Relaxed structures: 4H SiC(10-10) on Pmc21 ScAlN2(100) [wurtzite (11-20)]

2 cells of SiC(10-10) on 2 of ScAlN2(100), with [1-210] along [010]; the film is strained by −1.9% and −3.8% in the plane and +1.2% along its normal. The learned potential PET-MAD placed the film on the substrate, for up to three pairs of terminations. DFT then relaxed up to 6 Å on each side of the interface, with the rest of the substrate held and the rest of the film rigid, and the same atoms of each slab alone.

The interface (24 Al, 56 C, 48 N, 24 Sc and 56 Si atoms), relaxed in r2SCAN+rVV10:
208
Lattice="0 5.9155 0 -9.8678 0 0 0 0 51.2" pbc="T T F"
Sc -7.434 1.011 6.885
Sc -2.5 1.011 6.885
Sc -4.967 4.91 6.887
Sc -0.033 4.91 6.887
N -5.326 0.983 7.021
N -0.392 0.983 7.021
N -7.79 4.938 7.021
N -2.856 4.938 7.021
N -7.916 2.125 8.523
N -2.982 2.125 8.523
N -5.446 3.794 8.523
N -0.512 3.794 8.523
Al -9.816 1.985 8.565
Al -4.882 1.985 8.565
Al -7.347 3.933 8.565
Al -2.413 3.933 8.565
Sc -7.414 1.039 10.226
Sc -2.48 1.039 10.226
Sc -4.944 4.878 10.227
Sc -0.01 4.878 10.227
N -5.247 1.086 10.252
N -0.313 1.086 10.252
N -7.714 4.832 10.252
N -2.78 4.832 10.252
Al -9.776 2.013 11.889
Al -4.842 2.013 11.889
N -7.898 2.132 11.889
N -2.964 2.132 11.889
N -5.431 3.784 11.889
N -0.497 3.784 11.889
Al -7.309 3.903 11.889
Al -2.375 3.903 11.889
Sc -7.404 1.038 13.55
Sc -2.47 1.038 13.55
N -5.242 1.085 13.55
N -0.308 1.085 13.55
N -7.709 4.83 13.55
N -2.775 4.83 13.55
Sc -4.937 4.878 13.55
Sc -0.003 4.878 13.55
Al -9.776 2.013 15.211
Al -4.842 2.013 15.211
N -7.898 2.132 15.211
N -2.964 2.132 15.211
N -5.431 3.784 15.211
N -0.497 3.784 15.211
Al -7.309 3.903 15.211
Al -2.375 3.903 15.211
Sc -7.404 1.038 16.872
Sc -2.47 1.038 16.872
N -5.242 1.085 16.872
N -0.308 1.085 16.872
N -7.709 4.83 16.872
N -2.775 4.83 16.872
Sc -4.937 4.878 16.872
Sc -0.003 4.878 16.872
Al -9.776 2.013 18.533
Al -4.842 2.013 18.533
N -7.898 2.132 18.533
N -2.964 2.132 18.533
N -5.431 3.784 18.533
N -0.497 3.784 18.533
Al -7.309 3.903 18.533
Al -2.375 3.903 18.533
Sc -7.404 1.038 20.194
Sc -2.47 1.038 20.194
N -5.242 1.085 20.194
N -0.308 1.085 20.194
N -7.709 4.83 20.194
N -2.775 4.83 20.194
Sc -4.937 4.878 20.194
Sc -0.003 4.878 20.194
Al -2.332 3.897 21.746
Al -9.752 2.038 21.845
Al -4.864 2.012 21.794
N -2.967 2.152 21.834
N -5.453 3.801 21.922
N -0.44 3.81 21.869
Al -7.342 3.885 21.902
N -7.876 2.072 21.957
N -2.656 5.006 23.171
N -5.309 0.903 23.25
N -0.349 1.216 23.519
Sc -0.089 4.997 23.537
Sc -2.512 1.123 23.55
N -7.865 4.801 23.593
Sc -7.493 1.002 23.732
Sc -4.973 4.772 23.676
Al -4.995 1.75 24.812
Al -2.397 4.32 24.817
N -3.275 2.685 24.884
N -5.886 3.334 25.049
Al -0.16 2.08 25.202
Al -7.667 3.82 25.274
N -0.635 4.072 25.429
N -8.213 1.931 25.619
C -5.343 0.216 26.266
Si -3.479 0.047 26.404
C -5.378 3.128 26.498
Si -3.537 2.92 26.596
C -7.861 1.638 27.124
Si -0.966 4.403 27.21
C -7.792 4.538 27.168
Si -1.056 1.491 27.313
Si -6.017 1.587 27.319
C -2.84 4.444 27.306
Si -5.959 4.673 27.285
C -2.894 1.472 27.424
Si -8.449 0.089 28.032
C -0.403 2.996 28.224
Si -8.414 3.088 28.159
C -0.42 5.901 28.155
C -5.337 4.569 29.043
Si -3.518 1.525 29.13
C -5.377 1.588 29.067
Si -3.484 4.502 29.084
C -7.834 0.107 29.887
C -7.814 3.059 29.946
Si -1.01 0.047 29.959
Si -5.985 0.105 29.967
C -2.865 0.054 29.995
C -2.877 3.022 29.99
Si -1.018 3.027 29.983
Si -5.97 3.079 29.956
C -0.419 1.54 30.889
Si -8.429 1.569 30.862
Si -8.432 4.54 30.863
C -0.418 4.505 30.91
C -5.359 0.086 31.721
Si -3.501 0.085 31.736
C -5.359 3.043 31.721
Si -3.501 3.042 31.736
Si -5.966 1.563 32.646
Si -5.966 4.521 32.646
C -7.819 1.564 32.66
C -2.885 1.564 32.661
Si -1.032 1.563 32.674
C -7.819 4.522 32.66
C -2.885 4.522 32.661
Si -1.032 4.521 32.674
Si -8.434 0.085 33.585
C -0.426 0.085 33.599
Si -8.434 3.043 33.585
C -0.426 3.043 33.599
C -5.359 1.564 34.416
Si -3.501 1.563 34.43
C -5.359 4.522 34.416
Si -3.501 4.521 34.43
Si -5.966 0.085 35.341
Si -5.966 3.042 35.341
C -7.819 0.085 35.354
C -2.885 0.085 35.355
Si -1.032 0.084 35.368
C -7.819 3.043 35.354
C -2.885 3.043 35.355
Si -1.032 3.042 35.368
Si -8.434 1.564 36.279
C -0.426 1.564 36.293
Si -8.434 4.522 36.279
C -0.426 4.522 36.293
C -5.359 0.086 37.11
Si -3.501 0.085 37.125
C -5.359 3.043 37.11
Si -3.501 3.042 37.125
C -7.819 1.564 38.049
Si -5.966 1.563 38.035
C -2.885 1.564 38.05
C -7.819 4.522 38.049
Si -5.966 4.521 38.035
C -2.885 4.522 38.05
Si -1.032 1.563 38.063
Si -1.032 4.521 38.063
Si -8.434 0.085 38.974
C -0.426 0.085 38.988
Si -8.434 3.043 38.974
C -0.426 3.043 38.988
C -5.351 1.565 39.787
Si -3.473 1.564 39.821
C -5.351 4.522 39.787
Si -3.473 4.522 39.821
Si -5.956 0.086 40.684
C -2.878 0.085 40.718
Si -5.956 3.044 40.684
C -2.878 3.043 40.718
C -7.806 0.085 40.77
Si -1.025 0.084 40.794
C -7.806 3.043 40.77
Si -1.025 3.042 40.794
Si -8.473 1.565 41.662
C -0.43 1.563 41.723
Si -8.473 4.522 41.662
C -0.43 4.521 41.723
C -5.325 0.086 42.424
C -5.325 3.044 42.424
Si -3.446 0.088 42.542
Si -3.446 3.045 42.542
Si -5.83 1.564 43.319
Si -5.83 4.522 43.319
C -2.932 1.566 43.39
C -2.932 4.524 43.39
C -7.668 1.563 43.582
C -7.668 4.521 43.582
Si -1.157 1.565 43.671
Si -1.157 4.522 43.671
Si -8.542 0.085 44.172
Si -8.542 3.043 44.172
C -0.371 0.086 44.326
C -0.371 3.044 44.326

The strained slab of 4H SiC(10-10) alone (56 C and 56 Si atoms), relaxed in r2SCAN+rVV10:
112
Lattice="0 5.9155 0 -9.8678 0 0 0 0 32" pbc="T T F"
C -5.273 0.074 7.043
C -5.273 3.032 7.043
Si -3.568 0.074 7.156
Si -3.568 3.032 7.156
Si -6.035 1.553 7.736
Si -6.035 4.511 7.736
C -2.692 1.553 7.753
C -2.692 4.51 7.753
C -7.863 1.553 7.953
C -7.863 4.51 7.953
Si -0.86 1.552 8.057
Si -0.86 4.51 8.057
Si -8.371 0.074 8.822
Si -8.371 3.031 8.822
C -0.361 0.073 8.929
C -0.361 3.031 8.929
C -5.352 1.553 9.625
C -5.352 4.51 9.625
Si -3.507 1.552 9.67
Si -3.507 4.51 9.67
C -7.792 0.074 10.63
Si -5.941 0.074 10.569
C -2.861 0.073 10.578
C -7.792 3.031 10.631
Si -5.941 3.031 10.57
C -2.861 3.031 10.578
Si -1.014 0.073 10.676
Si -1.015 3.031 10.676
Si -8.392 1.552 11.534
Si -8.392 4.51 11.534
C -0.4 1.552 11.564
C -0.4 4.51 11.564
C -5.341 0.074 12.367
Si -3.482 0.073 12.381
C -5.341 3.032 12.367
Si -3.482 3.031 12.381
C -7.801 1.553 13.305
Si -5.947 1.552 13.292
C -2.867 1.552 13.306
Si -1.014 1.552 13.319
C -7.801 4.511 13.305
Si -5.947 4.51 13.292
C -2.867 4.51 13.306
Si -1.014 4.509 13.319
Si -8.416 0.074 14.23
C -0.408 0.074 14.244
Si -8.416 3.031 14.23
C -0.408 3.031 14.244
C -5.341 1.553 15.061
Si -3.482 1.552 15.076
C -5.341 4.511 15.061
Si -3.482 4.51 15.076
C -7.801 0.074 16
Si -5.947 0.073 15.986
C -2.867 0.074 16.001
Si -1.014 0.073 16.014
C -7.801 3.032 16
Si -5.947 3.031 15.986
C -2.867 3.031 16.001
Si -1.014 3.03 16.014
Si -8.416 1.553 16.925
C -0.408 1.553 16.939
Si -8.416 4.51 16.925
C -0.408 4.51 16.939
C -5.341 0.074 17.756
Si -3.482 0.073 17.77
C -5.341 3.032 17.756
Si -3.482 3.031 17.77
C -7.801 1.553 18.694
Si -5.947 1.552 18.681
C -2.867 1.552 18.695
Si -1.014 1.552 18.709
C -7.801 4.511 18.694
Si -5.947 4.51 18.681
C -2.867 4.51 18.695
Si -1.014 4.509 18.709
Si -8.416 0.074 19.619
C -0.408 0.074 19.633
Si -8.416 3.031 19.619
C -0.408 3.031 19.633
C -5.332 1.553 20.433
C -5.332 4.511 20.433
Si -3.455 1.553 20.466
Si -3.455 4.511 20.466
Si -5.938 0.074 21.329
Si -5.938 3.032 21.329
C -7.787 0.074 21.415
C -2.86 0.074 21.363
Si -1.006 0.073 21.44
C -7.787 3.032 21.415
C -2.86 3.032 21.363
Si -1.006 3.031 21.44
Si -8.454 1.553 22.308
Si -8.454 4.511 22.308
C -0.411 1.552 22.368
C -0.411 4.51 22.368
C -5.307 0.075 23.07
C -5.307 3.033 23.07
Si -3.428 0.076 23.187
Si -3.428 3.034 23.187
Si -5.812 1.553 23.965
C -2.914 1.555 24.036
Si -5.812 4.511 23.965
C -2.914 4.513 24.036
C -7.65 1.552 24.228
C -7.65 4.51 24.228
Si -1.139 1.553 24.317
Si -1.139 4.511 24.317
Si -8.524 0.074 24.818
Si -8.524 3.031 24.818
C -0.352 0.074 24.971
C -0.352 3.032 24.971

The interface (24 Al, 56 C, 48 N, 24 Sc and 56 Si atoms), relaxed in r2SCAN+rVV10:
208
Lattice="0 5.9155 0 -9.8678 0 0 0 0 51.2" pbc="T T F"
N -7.95 2.082 6.72
N -3.016 2.082 6.72
N -5.483 3.836 6.72
N -0.549 3.836 6.72
Al -9.702 2.229 7.028
Al -4.768 2.229 7.028
Al -7.235 3.689 7.029
Al -2.301 3.689 7.029
Sc -7.413 1.004 8.337
Sc -2.479 1.004 8.337
Sc -4.945 4.914 8.338
Sc -0.011 4.914 8.338
N -5.269 1.103 8.423
N -0.335 1.103 8.423
N -7.736 4.816 8.423
N -2.802 4.816 8.423
N -7.897 2.114 10.026
N -2.963 2.114 10.026
N -5.431 3.802 10.026
N -0.497 3.802 10.026
Al -9.78 2.025 10.078
Al -4.846 2.025 10.078
Al -7.314 3.891 10.077
Al -2.38 3.891 10.077
Sc -7.404 1.038 11.705
Sc -2.47 1.038 11.705
N -5.242 1.085 11.705
N -0.308 1.085 11.705
N -7.709 4.83 11.705
N -2.775 4.83 11.705
Sc -4.937 4.878 11.705
Sc -0.003 4.878 11.705
Al -9.776 2.013 13.366
Al -4.842 2.013 13.366
N -7.898 2.132 13.366
N -2.964 2.132 13.366
N -5.431 3.784 13.366
N -0.497 3.784 13.366
Al -7.309 3.903 13.366
Al -2.375 3.903 13.366
Sc -7.404 1.038 15.027
Sc -2.47 1.038 15.027
N -5.242 1.085 15.027
N -0.308 1.085 15.027
N -7.709 4.83 15.027
N -2.775 4.83 15.027
Sc -4.937 4.878 15.027
Sc -0.003 4.878 15.027
Al -9.776 2.013 16.688
Al -4.842 2.013 16.688
N -7.898 2.132 16.688
N -2.964 2.132 16.688
N -5.431 3.784 16.688
N -0.497 3.784 16.688
Al -7.309 3.903 16.688
Al -2.375 3.903 16.688
Sc -7.404 1.038 18.349
Sc -2.47 1.038 18.349
N -5.242 1.085 18.349
N -0.308 1.085 18.349
N -7.709 4.83 18.349
N -2.775 4.83 18.349
Sc -4.937 4.878 18.349
Sc -0.003 4.878 18.349
Al -9.776 2.013 20.009
Al -4.842 2.013 20.009
N -7.898 2.132 20.009
N -2.964 2.132 20.009
N -5.431 3.784 20.009
N -0.497 3.784 20.009
Al -7.309 3.903 20.009
Al -2.375 3.903 20.009
N -0.419 0.982 21.474
Sc -7.308 0.988 21.572
N -5.168 1.039 21.647
Sc -2.57 0.915 21.678
N -2.871 4.73 21.681
Sc -5.05 4.803 21.73
N -7.656 4.79 21.771
Sc -9.837 4.857 21.832
Al -2.354 3.538 22.974
Al -9.763 1.859 23.061
N -7.912 2.031 23.134
Al -4.867 1.927 23.388
N -0.616 3.55 23.394
Al -7.289 3.718 23.434
N -2.988 1.924 23.474
N -5.375 3.732 23.483
N -0.16 0.538 24.331
Sc -7.856 0.585 24.656
N -5.545 0.867 24.758
Sc -4.497 5.042 24.918
N -8.082 4.402 25.013
Sc -1.764 1.363 25.272
Sc -0.351 4.616 25.297
N -2.615 5.403 25.711
C -7.65 4.11 26.44
Si -5.778 1.121 26.475
C -7.564 1.126 26.663
Si -5.896 4.035 26.84
Si -8.313 2.59 27.341
C -5.027 2.569 27.343
C -0.283 2.6 27.297
Si -3.137 5.487 27.394
C -0.163 5.531 27.448
C -5.034 5.559 27.366
Si -3.176 2.563 27.471
Si -8.231 5.586 27.49
Si -0.752 1.109 28.284
Si -0.765 4.057 28.318
C -2.619 1.054 28.359
C -2.625 4.049 28.387
C -7.584 2.627 29.144
Si -5.723 2.602 29.193
C -7.535 5.552 29.216
Si -5.693 5.564 29.198
Si -8.172 1.135 30.09
C -5.077 1.129 30.098
Si -3.221 1.102 30.128
C -0.156 1.125 30.097
Si -8.176 4.079 30.109
C -5.076 4.076 30.095
Si -3.223 4.065 30.137
C -0.156 4.066 30.116
C -2.624 2.584 31.049
Si -0.76 2.593 31.031
Si -0.759 5.554 31.021
C -2.625 5.545 31.058
C -7.559 1.12 31.866
Si -5.7 1.119 31.88
C -7.559 4.078 31.866
Si -5.7 4.077 31.88
Si -8.165 2.598 32.791
C -5.085 2.598 32.805
Si -3.231 2.597 32.818
C -0.151 2.599 32.804
Si -8.165 5.556 32.791
C -5.085 5.556 32.805
Si -3.231 5.555 32.818
C -0.151 5.556 32.804
C -2.625 1.12 33.743
Si -0.766 1.12 33.729
C -2.625 4.077 33.743
Si -0.766 4.077 33.729
C -7.559 2.599 34.56
Si -5.7 2.598 34.575
C -7.559 5.557 34.56
Si -5.7 5.556 34.575
Si -8.165 1.119 35.485
C -5.085 1.119 35.5
Si -3.231 1.119 35.513
C -0.151 1.12 35.499
Si -8.165 4.077 35.485
C -5.085 4.077 35.5
Si -3.231 4.076 35.513
C -0.151 4.077 35.499
C -2.625 2.599 36.438
Si -0.766 2.599 36.424
C -2.625 5.556 36.438
Si -0.766 5.556 36.424
C -7.559 1.12 37.255
Si -5.7 1.119 37.269
C -7.559 4.078 37.255
Si -5.7 4.077 37.269
Si -8.165 2.598 38.18
C -5.085 2.598 38.194
Si -3.231 2.597 38.207
C -0.151 2.599 38.193
Si -8.165 5.556 38.18
C -5.085 5.556 38.194
Si -3.231 5.555 38.207
C -0.151 5.556 38.193
C -2.625 1.12 39.132
Si -0.766 1.12 39.118
C -2.625 4.077 39.132
Si -0.766 4.077 39.118
C -7.55 2.599 39.931
C -7.55 5.557 39.931
Si -5.673 2.599 39.965
Si -5.673 5.557 39.965
Si -8.155 1.121 40.828
Si -8.155 4.078 40.828
C -5.077 1.12 40.862
Si -3.224 1.119 40.939
C -0.137 1.12 40.914
C -5.077 4.078 40.862
Si -3.224 4.077 40.939
C -0.137 4.078 40.914
Si -0.804 2.599 41.806
Si -0.804 5.557 41.806
C -2.629 2.598 41.867
C -2.629 5.556 41.867
C -7.525 1.121 42.568
C -7.525 4.079 42.568
Si -5.645 1.122 42.686
Si -5.645 4.08 42.686
Si -8.029 2.599 43.464
C -5.131 2.601 43.535
Si -8.029 5.557 43.464
C -5.131 5.559 43.535
C 0 2.598 43.727
C 0 5.556 43.727
Si -3.356 2.599 43.816
Si -3.356 5.557 43.816
Si -0.874 1.12 44.317
Si -0.874 4.077 44.317
C -2.57 1.12 44.47
C -2.57 4.078 44.47
